Relaxed structures from a DFT study of these cases:
- H2 adsorbed on a full inhibitor layer of CF3COOH (bound by CF3COOH + OH* → C2O2F3* + H2O; 0.7 per nm²) on methylated amorphous SiO2 (a model of SiOCH), with 2.8 Si-CH3 and 1.4 OH per nm²
- the reaction C2F3O2* + H2 → CF3COOH + H* at a full inhibitor layer of CF3COOH (bound by CF3COOH + OH* → C2O2F3* + H2O; 0.7 per nm²) on methylated amorphous SiO2 (a model of SiOCH), with 2.8 Si-CH3 and 1.4 OH per nm²

They can include metastable forms and reference structures, such as a clean host or a free molecule. Learned potentials proposed many of the starting structures, and made any amorphous part.

A slab (C6F3H21O57Si29), relaxed in r2SCAN+rVV10 with the first 34 atoms held:
116
Lattice="12.0481 0 0 -0.1842 12.0409 0 0 0 27.5" pbc="T T F"
H 6.495 8.504 6
H 1.397 2.37 6.221
H 5.891 4.253 6.189
H 11.44 11.547 6.235
O 0.269 11.591 6.618
O 0.771 2.226 6.933
O 8.161 3.645 7.092
H 10.633 4.226 7.212
Si 6.606 3.958 7.436
Si 6.571 8.685 7.449
Si 0.771 0.764 7.654
O 7.192 10.182 7.743
H 2.94 4.14 7.884
Si 9.444 3.98 8.027
O 5.941 2.668 8.148
O 7.549 7.546 8.092
O 5.076 8.57 8.086
O 2.237 0.405 8.21
O 6.488 5.182 8.481
O 9.145 0.083 8.704
O 11.695 0.874 8.784
O 9.067 5.368 8.81
O 3.884 10.753 8.875
O 9.703 2.679 8.951
Si 7.654 6.183 8.968
Si 7.948 10.878 9
Si 3.326 0.06 9.347
Si 10.2 1.178 9.301
Si 4.285 9.267 9.312
O 8.806 9.659 9.647
O 2.968 8.441 9.835
O 6.863 11.426 10.101
O 5.329 9.28 10.562
O 2.308 11.819 10.685
Si 3.014 4.297 9.331
O 3.004 5.891 9.469
O 4.474 1.164 9.66
Si 5.365 2.515 9.667
O 4.385 3.748 9.989
O 1.806 3.589 10.152
O 7.307 6.46 10.517
Si 2.849 7.023 10.581
O 6.54 2.627 10.802
O 10.325 1.092 10.905
Si 9.202 9.48 11.214
O 1.408 6.791 11.293
O 10.679 10.024 11.492
O 11.733 3.264 11.55
O 4.139 7.029 11.577
Si 1.309 3.309 11.671
O 9.018 7.967 11.718
Si 7.09 11.466 11.715
Si 10.47 2.342 11.921
O 9.041 3.156 11.876
Si 4.969 8.399 11.92
Si 7.575 2.413 12.031
Si 7.674 7.09 11.952
Si 2.008 0.285 12.138
O 7.934 0.848 12.064
O 8.179 10.356 12.097
O 1.965 1.921 12.222
O 0.312 11.824 12.311
O 6.411 7.964 12.516
O 1.695 4.57 12.643
O 5.862 11.267 12.742
Si 1.16 6.116 12.755
Si 11.447 10.601 12.789
O 3.984 9.235 12.88
O 8.002 5.962 13.036
O 2.759 11.592 13.23
O 0.268 9.349 13.307
O 10.761 1.819 13.419
O 11.7 6.112 13.36
O 7.058 2.767 13.528
H 9.201 3.897 13.732
O 1.93 7.162 13.745
O 10.4 11.241 13.888
Si 3.352 10.272 13.964
Si 10.256 0.689 14.444
Si 1.139 8.469 14.359
Si 5.952 11.251 14.41
O 9.157 4.271 14.622
Si 8.498 5.77 14.578
H 7.031 9.124 14.747
H 8.268 10.368 14.702
O 8.74 1.013 14.822
O 6.196 0.738 14.917
Si 7.339 1.878 14.902
Si 11.303 6.466 14.941
O 2.272 9.481 14.888
O 9.712 6.8 14.956
O 4.528 10.708 14.954
C 7.266 10.144 15.055
O 1.064 0.199 15.309
H 6.226 5.466 15.436
O 0.063 7.836 15.389
C 7.098 6.052 15.731
H 6.816 7.107 15.701
H 11.403 4.154 15.771
O 11.054 0.915 15.899
C 0.285 0.638 16.105
H 0.867 5.031 16.077
C 11.825 5.112 16.07
H 7.26 10.181 16.146
C 7.212 2.773 16.495
H 10.54 9.72 16.541
H 6.289 3.349 16.554
H 8.058 3.423 16.692
H 7.352 5.808 16.762
H 10.24 10.214 17.008
H 11.508 5.324 17.093
H 7.168 2.008 17.274
C 0.682 0.979 17.559
F 1.938 0.63 17.798
F 0.556 2.3 17.766
F 11.933 0.343 18.427

A slab (C6F3H19O57Si29), relaxed in r2SCAN+rVV10 with the first 34 atoms held:
114
Lattice="12.0481 0 0 -0.1842 12.0409 0 0 0 27.5" pbc="T T F"
H 6.495 8.504 6
H 1.397 2.37 6.221
H 5.891 4.253 6.189
H 11.44 11.547 6.235
O 0.269 11.591 6.618
O 0.771 2.226 6.933
O 8.161 3.645 7.092
H 10.633 4.226 7.212
Si 6.606 3.958 7.436
Si 6.571 8.685 7.449
Si 0.771 0.764 7.654
O 7.192 10.182 7.743
H 2.94 4.14 7.884
Si 9.444 3.98 8.027
O 5.941 2.668 8.148
O 7.549 7.546 8.092
O 5.076 8.57 8.086
O 2.237 0.405 8.21
O 6.488 5.182 8.481
O 9.145 0.083 8.704
O 11.695 0.874 8.784
O 9.067 5.368 8.81
O 3.884 10.753 8.875
O 9.703 2.679 8.951
Si 7.654 6.183 8.968
Si 7.948 10.878 9
Si 3.326 0.06 9.347
Si 10.2 1.178 9.301
Si 4.285 9.267 9.312
O 8.806 9.659 9.647
O 2.968 8.441 9.835
O 6.863 11.426 10.101
O 5.329 9.28 10.562
O 2.308 11.819 10.685
Si 3.017 4.299 9.331
O 3.01 5.893 9.471
O 4.472 1.164 9.66
Si 5.366 2.513 9.67
O 4.386 3.746 9.989
O 1.804 3.596 10.148
O 7.307 6.46 10.517
Si 2.847 7.025 10.583
O 6.532 2.615 10.816
O 10.327 1.09 10.902
Si 9.199 9.479 11.213
O 1.406 6.795 11.292
O 11.727 3.27 11.539
O 10.675 10.031 11.485
O 4.134 7.034 11.584
Si 1.301 3.319 11.665
O 9.018 7.966 11.719
Si 7.091 11.467 11.715
Si 10.463 2.348 11.91
O 9.034 3.161 11.857
Si 4.967 8.403 11.92
Si 7.579 2.407 12.04
Si 7.673 7.088 11.954
Si 2.006 0.295 12.133
O 7.945 0.842 12.07
O 8.174 10.35 12.097
O 1.961 1.929 12.211
O 0.313 11.833 12.332
O 6.408 7.964 12.514
O 1.69 4.577 12.64
O 5.859 11.273 12.74
Si 1.159 6.123 12.757
Si 11.443 10.6 12.783
O 3.976 9.251 12.87
O 8.002 5.963 13.039
O 0.274 9.351 13.29
O 2.733 11.616 13.259
O 10.746 1.822 13.401
O 11.7 6.123 13.362
O 7.089 2.749 13.547
H 9.206 3.899 13.75
O 1.934 7.172 13.742
O 10.416 11.243 13.894
Si 3.351 10.282 13.961
Si 1.136 8.475 14.355
Si 5.963 11.238 14.408
Si 10.303 0.699 14.46
O 9.155 4.278 14.636
Si 8.497 5.777 14.584
H 7.035 9.096 14.661
H 8.268 10.347 14.718
O 6.246 0.716 14.932
O 8.795 1.02 14.887
Si 7.377 1.869 14.929
Si 11.302 6.475 14.945
O 2.26 9.503 14.883
O 4.527 10.72 14.948
O 9.712 6.807 14.955
C 7.257 10.099 15.03
H 6.22 5.492 15.438
O 0.061 7.85 15.385
O 11.33 0.973 15.726
H 11.446 4.156 15.747
C 7.097 6.069 15.734
H 6.827 7.126 15.709
H 0.877 5.069 16.095
C 11.834 5.122 16.068
H 7.22 10.081 16.121
C 7.209 2.783 16.504
H 6.314 3.404 16.506
H 8.073 3.4 16.736
H 7.349 5.818 16.765
F 9.783 10.925 16.805
C 11.493 0.706 17.018
H 11.493 5.31 17.088
H 7.09 2.036 17.291
C 10.18 11.896 17.647
O 0.36 1.1 17.669
F 9.299 0.636 17.902
F 10.574 11.338 18.779
